Relaxed point defects in Zn2GaLiO4 (I-4)

Each is one defect in a periodic cell, named by the atoms that it adds and removes. Nearby atoms may have rearranged, and its site needn't be the most stable one. Unless it was free, the lattice is the bulk crystal's, which may come from another functional.

One Ga vacancy (Ga9Li10O40Zn20, charge -3), relaxed in r2SCAN:
79
Lattice="-8.9408 4.4704 0 -4.4704 -8.9408 0 4.4704 0 8.9721" pbc="T T T"
Zn -4.477 -4.513 0.02
Ga -2.234 -2.251 0.002
Ga -11.174 -2.228 0.001
Zn -8.915 0.009 0.004
Ga -6.717 2.249 0.041
Zn -0.019 0.007 0.056
O -3.368 1.162 1.018
O -10.061 -5.617 1.051
O -5.639 -5.645 1.08
O -12.214 -3.293 1.078
O -7.753 -3.283 1.087
O -3.303 -3.329 1.08
O -10.108 -1.157 1.079
O -5.638 -1.166 1.057
O -1.189 -1.191 1.081
O -7.781 1.156 1.085
Li -6.715 -4.512 2.244
Li -2.236 -4.479 2.247
Li -11.141 -4.44 2.249
Zn -4.496 -2.259 2.23
Zn -8.922 -2.21 2.245
Li -6.684 0.032 2.241
Li -2.279 -0.026 2.226
Zn -4.509 -6.832 2.331
Zn 0.025 -2.12 2.341
Zn -4.462 2.235 2.263
O -1.325 1.125 3.216
O -7.632 3.342 3.217
O -7.906 -5.503 3.421
O -3.405 -5.533 3.358
O -9.981 -3.354 3.405
O -5.57 -3.428 3.389
O -1.072 -3.426 3.357
O -3.435 -1.116 3.391
O -7.835 -1.045 3.391
O -5.505 1.038 3.413
Zn -2.309 -6.757 4.507
Ga -8.975 -4.461 4.505
Ga -4.484 -4.514 4.465
Zn -6.708 -2.242 4.483
Zn -2.173 -2.192 4.491
Ga -8.925 0.035 4.464
Ga -4.436 -0.007 4.493
Zn -2.2 2.165 4.47
Zn -6.738 2.313 4.468
O -1.023 -5.514 5.542
O -3.437 -3.44 5.539
O -5.588 -5.517 5.572
O -7.889 -3.376 5.581
O -5.516 -1.101 5.565
O -7.823 1.049 5.56
O -3.437 1.075 5.613
O -5.515 3.403 5.622
O -3.326 -7.637 5.775
O -1.161 -1.313 5.766
Zn -2.144 -0.023 6.644
Li -4.495 -6.676 6.74
Li -0.039 -6.704 6.725
Zn -6.733 -4.465 6.739
Zn -2.225 -4.473 6.681
Li 0.026 -2.264 6.713
Li -4.431 -2.248 6.703
Zn -6.679 -0.014 6.711
Zn 2.141 0.033 6.67
Li -4.466 2.242 6.75
O -1.142 -7.782 7.926
O -3.286 -5.584 7.915
O -1.154 -3.351 7.915
O -5.632 -3.283 7.877
O -7.765 -1.173 7.874
O -3.335 -1.176 7.898
O 1.172 -1.202 7.895
O -5.634 1.154 7.892
O -1.212 1.197 7.893
O -3.316 3.32 7.924
Ga -2.226 -2.232 8.927
Zn -0.024 0 8.888
Ga -2.239 -6.712 8.969
Zn -4.451 -4.44 8.968

One interstitial O atom (Ga10Li10O41Zn20, charge -2), loosely relaxed in r2SCAN:
81
Lattice="-8.9408 4.4704 0 -4.4704 -8.9408 0 4.4704 0 8.9721" pbc="T T T"
Zn -8.934 0.09 0.05
Ga -2.129 -2.34 0.116
O -3.59 -3.27 0.999
O -5.664 -5.69 1.064
O -10.047 -5.521 1.069
O -12.27 -3.362 1.053
O -7.688 -3.326 1.086
O -10.082 -1.434 1.057
O -5.673 -1.121 1.098
O -1.271 -0.882 1.062
O -7.473 1.227 1.134
O -3.365 1.199 1.093
O -10.037 1.059 1.202
Zn -4.457 -6.737 2.207
Li -11.197 -4.477 2.229
Li -6.67 -4.497 2.225
Li -2.19 -4.423 2.177
Zn -0.049 -2.229 2.202
Zn -4.528 2.265 2.245
Zn -8.898 -2.281 2.255
Zn -4.505 -2.2 2.262
Li -6.685 0.023 2.281
Li -2.288 0.058 2.262
O -3.402 -5.552 3.385
O -7.865 -5.528 3.395
O -10.018 -3.431 3.404
O -5.567 -3.415 3.417
O -7.881 -1.069 3.434
O 1.038 -1.083 3.4
O -3.429 -1.045 3.444
O -1.068 1.076 3.412
O -5.534 1.092 3.455
O -1.126 -3.368 3.692
Zn -6.702 -6.7 4.462
Zn -2.237 -6.721 4.469
Ga -8.948 -4.477 4.48
Ga -4.456 -4.468 4.459
Ga -0.016 -4.487 4.547
Zn -6.706 -2.233 4.498
Ga -4.483 0.023 4.536
Ga -0.015 -0.011 4.488
Zn -6.756 2.224 4.517
Zn -2.278 -2.175 4.592
O -5.505 -5.569 5.535
O -5.543 3.405 5.543
O -3.386 -7.898 5.555
O -1.069 -5.614 5.603
O -7.873 -3.417 5.561
O -3.474 -3.397 5.608
O 1.065 -3.424 5.609
O -5.534 -1.092 5.577
O -1.065 -1.017 5.639
O -3.375 1.092 5.568
Li -4.425 -6.715 6.691
Zn -6.674 -4.498 6.68
Zn -2.258 -4.493 6.687
Li -8.946 -2.277 6.721
Li -4.444 2.273 6.685
Li -4.479 -2.206 6.76
Li 0.022 -2.244 6.762
Zn 2.204 -0.078 6.76
Zn -6.703 -0.014 6.772
Zn -2.234 0.062 6.791
O -5.628 1.264 7.643
O -1.189 -7.762 7.824
O -5.621 -3.335 7.819
O -1.228 -3.289 7.827
O -3.305 -5.655 7.87
O -7.796 -1.229 7.872
O 1.186 -1.228 7.938
O -3.324 -1.119 7.918
O -1.073 1.211 7.858
O -3.259 3.303 7.859
Zn -0.071 -4.51 8.903
Zn -4.408 -4.414 8.939
Ga -6.718 -2.321 8.938
Zn -4.491 4.444 8.911
Ga -2.259 -6.755 8.953
Ga -2.221 -2.201 8.965
Zn 0.026 -0.043 8.967
Ga -2.131 2.291 8.96

One interstitial Zn atom (Ga10Li10O40Zn21, charge +2), loosely relaxed in r2SCAN:
81
Lattice="-8.9408 4.4704 0 -4.4704 -8.9408 0 4.4704 0 8.9721" pbc="T T T"
Ga -6.704 -6.704 0.014
O -7.734 -3.315 1.046
O -10.072 -1.197 1.04
O -5.677 -1.133 0.992
O -7.733 1.12 1.016
O -10.128 -5.627 1.085
O -5.631 -5.628 1.092
O -12.238 -3.313 1.1
O -3.28 -3.236 1.063
O -1.184 -1.258 1.106
O -3.316 1.169 1.08
Zn -4.465 -6.701 2.244
Li -2.192 -4.738 2.231
Li -6.738 -4.51 2.229
Li -11.133 -4.439 2.246
Zn -8.895 -2.26 2.213
Zn -4.8 -2.25 2.221
Li -6.702 -0.006 2.206
Li -2.23 0.202 2.232
Zn -8.632 2.24 2.24
Zn -4.496 2.243 2.238
Zn -2.255 -2.28 2.416
O -7.88 -5.546 3.388
O -3.392 -5.532 3.408
O -5.59 -3.46 3.428
O -9.982 -3.389 3.386
O -1.04 -3.338 3.432
O -3.421 -1.155 3.415
O -7.859 -1.055 3.377
O 1.139 -1.029 3.439
O -5.547 1.032 3.383
O -1.058 1.063 3.404
Zn -6.713 -6.696 4.469
Zn -2.201 -6.709 4.472
Ga -8.933 -4.471 4.472
Ga -4.489 -4.51 4.501
Zn -6.752 -2.257 4.507
Ga -8.901 -0.021 4.5
Ga -4.495 -0.008 4.49
Ga 0.035 0.036 4.493
Zn -6.652 2.227 4.521
Zn -2.23 -2.239 4.92
O -5.532 -1.115 5.542
O -3.402 1.053 5.524
O -3.383 -7.828 5.561
O -5.553 -5.566 5.576
O -1.043 -5.541 5.558
O -3.441 -3.469 5.636
O -7.895 -3.407 5.585
O -1.005 -1.017 5.622
O -7.859 1.072 5.564
O -5.511 3.403 5.576
Li -4.453 -6.693 6.719
Zn -6.726 -4.493 6.726
Li -8.937 -2.252 6.745
Li -4.526 -2.271 6.739
Li 0.045 -2.228 6.722
Zn -6.71 -0.059 6.695
Zn -2.237 0.071 6.739
Zn 2.273 0.055 6.688
Li -4.435 2.231 6.684
Zn -2.212 -4.546 6.764
O -3.312 -1.186 7.8
O 1.175 -1.131 7.827
O -5.6 1.133 7.808
O -1.154 -7.783 7.926
O -3.308 -5.66 7.905
O -5.65 -3.333 7.883
O -1.13 -3.301 7.851
O -7.772 -1.169 7.903
O -1.135 1.198 7.862
O -3.337 3.282 7.894
Ga 2.26 -2.238 8.766
Zn -0.021 -4.496 8.949
Ga -2.257 -2.246 8.886
Zn -4.456 -0.033 8.918
Zn 0.016 0.024 8.929
Ga -2.204 2.248 8.936
Zn -8.91 -4.459 8.969
Zn -4.474 -4.479 8.969
Ga -6.703 -2.267 8.96

One interstitial Ga atom (Ga11Li10O40Zn20, charge +3), relaxed in r2SCAN:
81
Lattice="-8.9408 4.4704 0 -4.4704 -8.9408 0 4.4704 0 8.9721" pbc="T T T"
Ga -6.71 -6.695 0.021
O -7.729 -3.318 1.041
O -10.069 -1.198 1.036
O -5.675 -1.14 0.973
O -7.73 1.108 0.992
O -10.147 -5.623 1.084
O -5.627 -5.623 1.099
O -12.241 -3.305 1.106
O -3.221 -3.204 1.143
O -3.325 1.179 1.082
O -1.213 -1.294 1.169
Li -2.192 -4.787 2.234
Li -6.752 -4.521 2.233
Li -11.124 -4.419 2.249
Zn -8.895 -2.27 2.205
Zn -4.881 -2.28 2.211
Li -6.699 -0.016 2.188
Li -2.222 0.289 2.231
Zn -8.518 2.252 2.232
Zn -4.509 2.259 2.234
Zn -4.462 -6.695 2.254
Ga -2.233 -2.251 2.415
O -7.888 -5.55 3.391
O -3.396 -5.528 3.419
O -5.61 -3.47 3.444
O -9.98 -3.382 3.389
O -1.088 -3.296 3.399
O -3.385 -1.21 3.386
O -7.873 -1.037 3.359
O -5.541 1.015 3.364
O -1.05 1.064 3.414
O 1.156 -1.022 3.455
Zn -6.713 -6.689 4.469
Zn -2.203 -6.712 4.474
Ga -8.937 -4.47 4.475
Ga -4.502 -4.522 4.51
Zn -6.78 -2.253 4.505
Ga -8.906 -0.018 4.489
Ga -4.497 -0.013 4.477
Ga 0.046 0.045 4.501
Zn -6.629 2.221 4.527
Zn -2.231 -2.247 5.052
O -1.054 -5.519 5.545
O -5.527 -1.125 5.518
O -3.393 1.03 5.502
O -7.868 1.079 5.542
O -3.376 -7.826 5.573
O -5.563 -5.571 5.588
O -7.908 -3.398 5.592
O -0.989 -1.014 5.631
O -5.505 3.398 5.583
O -3.461 -3.482 5.654
Li -4.45 -6.691 6.72
Li -0.004 -6.71 6.741
Zn -6.739 -4.491 6.723
Li -4.552 -2.279 6.743
Li 0.065 -2.224 6.725
Zn -6.714 -0.066 6.666
Zn -2.234 0.08 6.743
Zn 2.283 0.056 6.688
Li -4.425 2.217 6.668
Zn -2.217 -4.56 6.777
O -1.115 -3.301 7.848
O -3.311 -1.195 7.777
O 1.184 -1.132 7.838
O -5.597 1.117 7.793
O -1.16 -7.781 7.938
O -3.314 -5.657 7.912
O -5.664 -3.337 7.883
O -7.765 -1.148 7.906
O -1.127 1.196 7.855
O -3.356 3.273 7.894
Ga 2.276 -2.248 8.733
Zn -0.039 -4.513 8.934
Zn -8.879 -4.425 8.941
Ga -2.265 -2.252 8.87
Zn -4.454 -0.053 8.907
Zn 0.02 0.031 8.931
Ga -2.196 2.25 8.917
Zn -4.484 -4.476 8.97
Ga -6.704 -2.264 8.959

One interstitial Ga atom (Ga11Li10O40Zn20, charge +1), loosely relaxed in r2SCAN:
81
Lattice="-8.9408 4.4704 0 -4.4704 -8.9408 0 4.4704 0 8.9721" pbc="T T T"
Zn -8.964 -4.493 0.003
Zn -8.909 0.012 0.006
Ga -6.765 -6.756 0.09
Ga -2.179 -2.171 0.096
O -5.708 -1.154 1.047
O -10.111 -5.656 1.089
O -12.174 -3.323 1.054
O -7.776 -3.331 1.074
O -10.11 -1.148 1.068
O -1.075 -1.05 1.096
O -3.383 1.056 1.094
O -7.777 1.194 1.089
O -5.905 -5.901 1.493
O -3.024 -3.014 1.52
Ga -4.438 -4.465 1.682
Li -11.142 -4.498 2.236
Zn -8.941 -2.235 2.219
Li -6.748 0.027 2.236
Zn -4.509 2.173 2.245
Zn -4.504 -7.057 2.262
Li -6.975 -4.53 2.316
Li -1.936 -4.398 2.313
Zn 0.037 -2.168 2.265
Zn -4.438 -1.864 2.272
Li -2.222 0.007 2.279
O -3.496 -5.46 3.223
O -5.443 -3.484 3.196
O -10.03 -3.39 3.381
O -7.861 -1.08 3.392
O -5.587 1.039 3.438
O -7.985 -5.596 3.467
O -0.949 -3.352 3.49
O -3.339 -0.956 3.519
O 1.109 -1.024 3.451
O -1.107 0.987 3.535
Zn -2.262 -6.698 4.42
Zn -6.687 -2.245 4.432
Ga -9.012 -4.477 4.505
Ga -4.492 -4.473 4.514
Zn -2.197 -2.223 4.502
Ga -8.876 -0.011 4.534
Zn -6.703 2.244 4.525
Zn -2.279 2.23 4.509
Ga 0.023 -0.028 4.579
Ga -4.47 0.063 4.551
O -1.094 -5.56 5.523
O -7.838 -3.423 5.485
O -3.422 -3.403 5.526
O -5.501 -1.135 5.525
O -3.391 -7.809 5.581
O -5.537 -5.543 5.557
O -1.049 -1.08 5.639
O -7.83 1.049 5.634
O -5.581 3.432 5.634
O -3.447 1.122 5.657
Li -8.959 -2.317 6.625
Li -4.487 -6.699 6.746
Zn -2.324 -4.545 6.676
Zn -6.704 -4.445 6.72
Li -4.454 -2.252 6.726
Li 0.039 -2.203 6.708
Zn -6.566 0.004 6.706
Zn -2.266 -0.008 6.738
Zn 2.206 0.044 6.786
Li -4.498 2.276 6.778
O -1.245 -3.254 7.691
O -7.692 -1.298 7.659
O -1.169 -7.706 7.915
O -3.302 -5.67 7.931
O -5.608 -3.311 7.879
O -3.33 -1.185 7.892
O 1.18 -1.198 7.93
O -1.185 1.185 7.863
O -3.291 3.317 7.862
O -5.649 1.188 7.954
Zn 0.01 -4.513 8.388
Zn -8.899 -4.433 8.906
Ga -2.248 -2.283 8.935
Ga -6.683 -2.216 8.935
Zn -0.057 -0.016 8.907
Ga -2.243 2.245 8.96

One interstitial Ga atom (Ga11Li10O40Zn20, charge +2, atomic moments summing to 0.8 μB), loosely relaxed in r2SCAN:
81
Lattice="-8.9408 4.4704 0 -4.4704 -8.9408 0 4.4704 0 8.9721" pbc="T T T"
Ga -6.745 -6.755 0.033
Zn -8.963 -4.496 0.007
Ga -2.186 -2.173 0.026
Zn -8.921 0.018 0.015
O -5.701 -1.12 1.049
O -10.108 -5.654 1.093
O -12.182 -3.354 1.056
O -7.782 -3.322 1.083
O -10.11 -1.157 1.08
O -1.127 -1.099 1.1
O -3.332 1.104 1.099
O -7.785 1.194 1.093
O -5.755 -5.805 1.337
O -3.165 -3.125 1.342
Ga -4.451 -4.471 1.782
Zn -8.945 -2.237 2.24
Li -6.754 0.041 2.245
Zn -4.516 2.174 2.248
Zn -4.474 -7.083 2.278
Li -11.14 -4.514 2.254
Li -6.986 -4.537 2.282
Li -1.935 -4.402 2.29
Zn 0.037 -2.173 2.267
Zn -4.454 -1.848 2.264
Li -2.221 0.009 2.275
O -3.506 -5.45 3.226
O -5.427 -3.491 3.198
O -7.95 -5.597 3.445
O -10.027 -3.397 3.395
O -7.866 -1.07 3.397
O -5.579 1.035 3.439
O -0.986 -3.353 3.475
O -3.334 -0.98 3.494
O 1.094 -1.033 3.459
O -1.116 1.001 3.519
Zn -6.702 -2.236 4.439
Zn -2.233 -6.707 4.457
Ga -8.991 -4.491 4.496
Zn -2.194 -2.213 4.523
Ga -8.892 0.002 4.524
Ga -4.461 0.051 4.542
Zn -6.712 2.23 4.53
Zn -2.281 2.228 4.529
Ga -4.491 -4.468 4.559
Ga 0.012 -0.024 4.578
O -1.088 -5.543 5.548
O -7.833 -3.424 5.488
O -3.415 -3.388 5.545
O -5.498 -1.145 5.519
O -3.401 -7.803 5.575
O -5.541 -5.546 5.572
O -1.058 -1.07 5.647
O -3.441 1.104 5.649
O -5.567 3.416 5.615
O 1.09 -3.427 5.651
Li -8.938 -2.325 6.636
Li -4.49 -6.698 6.75
Zn -6.717 -4.455 6.732
Zn -2.319 -4.516 6.691
Li -4.459 -2.245 6.738
Li 0.025 -2.182 6.717
Zn -6.564 -0.013 6.689
Zn 2.215 0.036 6.749
Zn -2.262 0.005 6.762
Li -4.488 2.263 6.762
O -7.693 -1.276 7.744
O -1.235 -3.252 7.78
O -1.156 -7.73 7.895
O -3.296 -5.655 7.921
O -5.608 -3.317 7.878
O -3.339 -1.177 7.897
O 1.169 -1.172 7.911
O -5.648 1.174 7.929
O -1.177 1.196 7.876
O -3.303 3.306 7.869
Zn 0.019 -4.496 8.349
Zn -8.923 -4.468 8.918
Zn -0.033 0.019 8.919
Ga -6.663 -2.251 8.965
Ga -2.272 -2.241 8.968
Ga -2.247 2.247 8.969

O in place of one Li atom (Ga10Li9O41Zn20, charge +1, atomic moments summing to 1.8 μB), loosely relaxed in r2SCAN:
80
Lattice="-8.9408 4.4704 0 -4.4704 -8.9408 0 4.4704 0 8.9721" pbc="T T T"
Ga -6.696 -6.715 0.011
Zn -8.949 -4.451 0.029
Ga -2.241 -2.252 0.003
Ga -11.184 -2.216 0.018
Zn -0.027 -0.007 0.04
Ga -6.726 2.24 0.028
O -10.123 -5.626 1.083
O -5.629 -5.639 1.097
O -12.236 -3.318 1.085
O -7.757 -3.291 1.093
O -3.307 -3.316 1.096
O -10.111 -1.158 1.089
O -5.643 -1.151 1.076
O -1.188 -1.176 1.096
O -7.787 1.158 1.095
O -3.293 1.161 1.093
Zn -4.466 -6.718 2.23
Li -11.178 -4.472 2.246
Li -6.709 -4.474 2.219
Li -2.215 -4.471 2.223
Zn -0.021 -2.256 2.247
Zn -8.928 -2.22 2.238
Zn -4.478 -2.215 2.217
Li -6.707 0.006 2.237
Li -2.246 -0.03 2.234
Zn -4.496 2.226 2.221
O -3.387 -5.556 3.399
O -7.866 -5.534 3.389
O -9.993 -3.411 3.377
O -5.556 -3.414 3.402
O -1.095 -3.416 3.413
O -7.864 -1.052 3.4
O -3.413 -1.075 3.415
O 1.067 -1.082 3.379
O -5.542 1.065 3.404
O -1.064 1.057 3.401
Zn -2.37 2.096 4.342
Ga -4.347 -4.365 4.377
Zn -2.188 -6.708 4.479
Ga -8.959 -4.482 4.472
Zn -6.718 -2.218 4.481
Zn -2.217 -2.214 4.49
Ga -8.931 0.013 4.485
Ga -4.506 -0.024 4.492
Ga 0.007 -0.026 4.472
Zn -6.709 2.24 4.483
O -3.307 -7.942 5.476
O -7.875 -3.411 5.545
O -5.569 -5.532 5.551
O -1.051 -5.54 5.563
O -3.4 -3.395 5.587
O 1.068 -3.388 5.57
O -5.55 -1.091 5.583
O -1.059 -1.064 5.573
O -3.428 1.053 5.574
O -5.528 3.392 5.571
O -4.808 -6.33 6.351
Li -0.014 -6.694 6.729
Zn -2.195 -4.469 6.733
Li -4.482 -2.239 6.742
Li 0.016 -2.226 6.731
Zn -6.721 0.001 6.734
Zn -2.254 -0.025 6.727
Zn 2.243 -0.007 6.747
Li -4.488 2.218 6.734
Zn -6.86 -4.359 6.854
O -1.155 -7.772 7.894
O -5.646 -3.298 7.897
O -1.141 -3.276 7.883
O -7.788 -1.18 7.888
O -3.326 -1.189 7.883
O 1.173 -1.174 7.893
O -5.639 1.163 7.891
O -3.331 3.282 7.899
O -3.226 -5.529 7.981
O -1.246 1.084 7.964
Zn -0.009 -4.467 8.968
Ga -2.233 -2.232 8.962
Zn -4.47 -0.004 8.966
Zn 0.027 -0.005 8.97

O in place of one Li atom (Ga10Li9O41Zn20, charge -1), loosely relaxed in r2SCAN:
80
Lattice="-8.9408 4.4704 0 -4.4704 -8.9408 0 4.4704 0 8.9721" pbc="T T T"
Ga -11.257 -2.193 0.006
Zn -8.906 4.422 0.045
Zn -9.162 -4.317 0.179
O -3.294 1.155 1.036
O -10.19 -5.664 1.115
O -5.614 -5.7 1.054
O -12.234 -3.316 1.113
O -3.307 -3.326 1.067
O -7.797 -3.238 1.135
O -5.643 -1.174 1.059
O -1.195 -1.188 1.084
O -10.158 -1.148 1.082
O -7.819 1.13 1.087
Li -6.715 -4.503 2.193
Zn -0.034 -2.271 2.233
Zn -4.489 -2.246 2.209
Li -6.706 -0.012 2.205
Li -2.254 -0.011 2.218
Zn -4.465 2.211 2.195
Zn -4.489 -6.727 2.269
Li -11.215 -4.48 2.288
Li -2.273 -4.48 2.251
Zn -8.983 -2.179 2.275
O -7.889 -5.551 3.351
O -3.409 -5.549 3.413
O -10.019 -3.401 3.391
O -5.545 -3.421 3.357
O -1.105 -3.431 3.399
O -3.42 -1.075 3.372
O 1.035 -1.111 3.37
O -7.855 -1.039 3.392
O -5.551 1.049 3.362
O -1.102 1.027 3.392
Zn -6.716 -2.273 4.445
Zn -6.692 2.25 4.447
Zn -2.26 -6.705 4.543
Ga -8.938 -4.48 4.453
Ga -4.51 -4.504 4.488
Zn -2.274 -2.25 4.463
Ga -8.925 0.019 4.473
Ga -4.499 -0.02 4.456
Ga -0.02 -0.031 4.477
Zn -2.26 2.209 4.479
O -3.298 -8.028 5.457
O -5.673 -5.484 5.481
O -7.9 -3.391 5.544
O 1.077 -3.375 5.548
O -5.563 -1.092 5.542
O -1.098 -1.108 5.544
O -3.439 1.037 5.544
O -5.493 3.357 5.542
O -1.031 -5.527 5.554
O -3.445 -3.404 5.551
Zn -6.739 -4.496 6.726
Zn -2.206 -4.42 6.661
Li -4.52 -2.27 6.717
Li -8.941 -2.247 6.707
Li 0.016 -2.209 6.707
Zn -6.716 -0.002 6.703
Zn -2.264 -0.028 6.703
Zn 2.28 -0.007 6.72
Li -4.462 2.211 6.714
O -3.29 -6.32 7.283
O -1.057 -7.841 7.891
O -5.732 -3.263 7.891
O -1.136 -3.244 7.86
O -3.365 -1.223 7.859
O 1.19 -1.183 7.867
O -7.82 -1.139 7.866
O -5.638 1.153 7.869
O -3.321 3.267 7.892
O -1.286 1.036 7.953
O -3.168 -5.124 8.297
Ga -2.217 -6.768 8.888
Zn 0.006 -0.002 8.909
Zn -0.055 -4.459 8.965
Ga 2.23 -2.257 8.955
Ga -2.257 -2.236 8.955
Zn -4.483 -0.03 8.951
Ga -2.259 2.184 8.959

O in place of one Li atom (Ga10Li9O41Zn20, charge -3), loosely relaxed in r2SCAN:
80
Lattice="-8.9408 4.4704 0 -4.4704 -8.9408 0 4.4704 0 8.9721" pbc="T T T"
Ga -11.276 -2.194 0.037
Ga -6.694 2.188 0
Zn -8.887 4.402 0.142
Zn -9.1 -4.273 0.262
O -3.323 -3.322 1.046
O -5.639 -1.179 1.022
O -7.792 1.056 1.013
O -3.298 1.214 0.957
O -5.528 -5.726 1.08
O -10.191 -5.647 1.141
O -1.235 -1.235 1.081
O -10.206 -1.09 1.089
O -12.176 -3.334 1.186
O -7.852 -3.026 1.296
Li -6.749 -4.5 2.085
Li -2.308 0.006 2.129
Zn -9.05 2.024 2.116
Zn -4.515 -2.255 2.183
Li -6.679 -0.002 2.19
Zn -4.422 2.231 2.176
Zn -4.476 -6.744 2.298
Li -2.352 -4.507 2.281
Li -11.209 -4.467 2.397
Zn -9.066 -2.031 2.389
O -7.982 3.179 3.195
O -1.173 0.99 3.343
O -7.875 -5.522 3.354
O -1.171 -3.459 3.398
O -5.556 -3.421 3.359
O -3.452 -1.081 3.365
O -7.823 -0.921 3.43
O -5.532 1.103 3.37
O -3.425 -5.601 3.509
O -9.999 -3.323 3.468
Ga -0.12 -0.208 4.294
Zn -6.733 -2.235 4.417
Ga -4.558 -4.525 4.502
Ga -8.922 -4.435 4.473
Ga 0.025 -4.355 4.517
Zn -2.371 -2.325 4.483
Ga -4.51 0.004 4.452
Zn -2.273 2.2 4.466
Zn -6.673 2.405 4.463
Zn -2.352 -6.716 4.835
O 1.301 0.485 5.076
O -5.713 -5.503 5.51
O 1.126 -3.277 5.548
O -1.175 -1.155 5.492
O -5.557 -1.082 5.541
O -0.947 -5.44 5.581
O -3.495 -3.463 5.594
O -7.853 -3.359 5.561
O -3.435 1.031 5.556
O -5.423 3.399 5.59
Li -0.014 -6.704 6.738
Li -4.533 -2.298 6.732
Li 0.02 -2.153 6.683
Zn -6.735 0.016 6.681
Zn -2.252 -0.049 6.71
Li -4.454 2.237 6.736
Zn -2.372 -4.646 6.773
Zn -6.752 -4.48 6.77
Zn 2.226 0.232 6.757
O -2.864 -6.679 6.885
O -1.083 -3.193 7.815
O -3.354 -1.262 7.835
O 1.204 -1.133 7.833
O -5.73 -3.264 7.941
O -7.788 -1.128 7.867
O -5.635 1.149 7.858
O -1.261 1.065 7.914
O -3.309 3.263 7.934
O -0.936 -7.846 8.015
O -2.988 -4.871 8.607
Ga -2.273 -6.626 8.725
Zn -0.105 -4.467 8.924
Ga -2.275 -2.334 8.949
Ga 2.195 -2.254 8.904
Zn -4.49 -0.087 8.899
Zn 0.008 0.003 8.899

O in place of one Li atom (Ga10Li9O41Zn20, charge +2, atomic moments summing to 0.9 μB), loosely relaxed in r2SCAN:
80
Lattice="-8.9408 4.4704 0 -4.4704 -8.9408 0 4.4704 0 8.9721" pbc="T T T"
Ga -6.707 -6.716 0
Zn -8.954 -4.444 0.039
Ga -2.245 -2.251 0.005
Ga -11.187 -2.21 0.028
Zn -0.035 -0.003 0.045
Ga -6.728 2.249 0.03
O -10.119 -5.625 1.089
O -5.638 -5.641 1.083
O -12.243 -3.314 1.087
O -7.758 -3.292 1.094
O -3.315 -3.315 1.094
O -10.107 -1.152 1.094
O -5.639 -1.15 1.073
O -1.191 -1.18 1.1
O -7.785 1.16 1.096
O -3.301 1.159 1.086
Zn -4.472 -6.709 2.224
Li -11.181 -4.469 2.242
Li -6.704 -4.474 2.219
Li -2.222 -4.469 2.221
Zn -0.024 -2.261 2.24
Zn -8.922 -2.216 2.236
Zn -4.477 -2.211 2.218
Li -6.706 0.004 2.239
Li -2.251 -0.023 2.233
Zn -4.493 2.222 2.219
O -3.389 -5.557 3.403
O -7.862 -5.542 3.388
O -9.985 -3.408 3.375
O -5.555 -3.413 3.404
O -1.095 -3.407 3.413
O -7.863 -1.052 3.402
O -3.418 -1.074 3.415
O 1.069 -1.099 3.378
O -5.538 1.066 3.408
O -1.062 1.062 3.402
Zn -2.376 2.086 4.341
Ga -4.334 -4.351 4.372
Zn -2.178 -6.704 4.463
Ga -8.947 -4.484 4.466
Ga 0.006 -4.456 4.482
Zn -6.719 -2.22 4.481
Zn -2.218 -2.207 4.488
Ga -4.505 -0.027 4.5
Ga -0.001 -0.034 4.46
Zn -6.704 2.228 4.479
O -3.259 -7.981 5.439
O -7.874 -3.414 5.546
O -5.55 -5.537 5.595
O -1.059 -5.535 5.559
O -3.396 -3.386 5.589
O 1.071 -3.391 5.567
O -5.556 -1.092 5.586
O -1.061 -1.06 5.574
O -3.426 1.051 5.58
O -5.522 3.381 5.561
O -4.781 -6.351 6.336
Li -0.022 -6.689 6.733
Zn -2.198 -4.465 6.731
Li -4.487 -2.236 6.75
Li 0.012 -2.23 6.73
Zn -6.721 -0.004 6.736
Zn -2.249 -0.022 6.73
Zn 2.259 -0.028 6.737
Li -4.482 2.208 6.75
Zn -6.881 -4.337 6.881
O -1.167 -7.78 7.886
O -5.647 -3.29 7.907
O -1.145 -3.28 7.882
O -7.792 -1.176 7.892
O -3.323 -1.178 7.89
O 1.174 -1.171 7.888
O -5.645 1.159 7.894
O -3.339 3.286 7.906
O -3.246 -5.525 7.97
O -1.24 1.097 7.962
Zn -0.01 -4.467 8.97
Ga -2.234 -2.231 8.963
Zn -4.471 0 8.968
Zn 0.023 -0.006 8.964
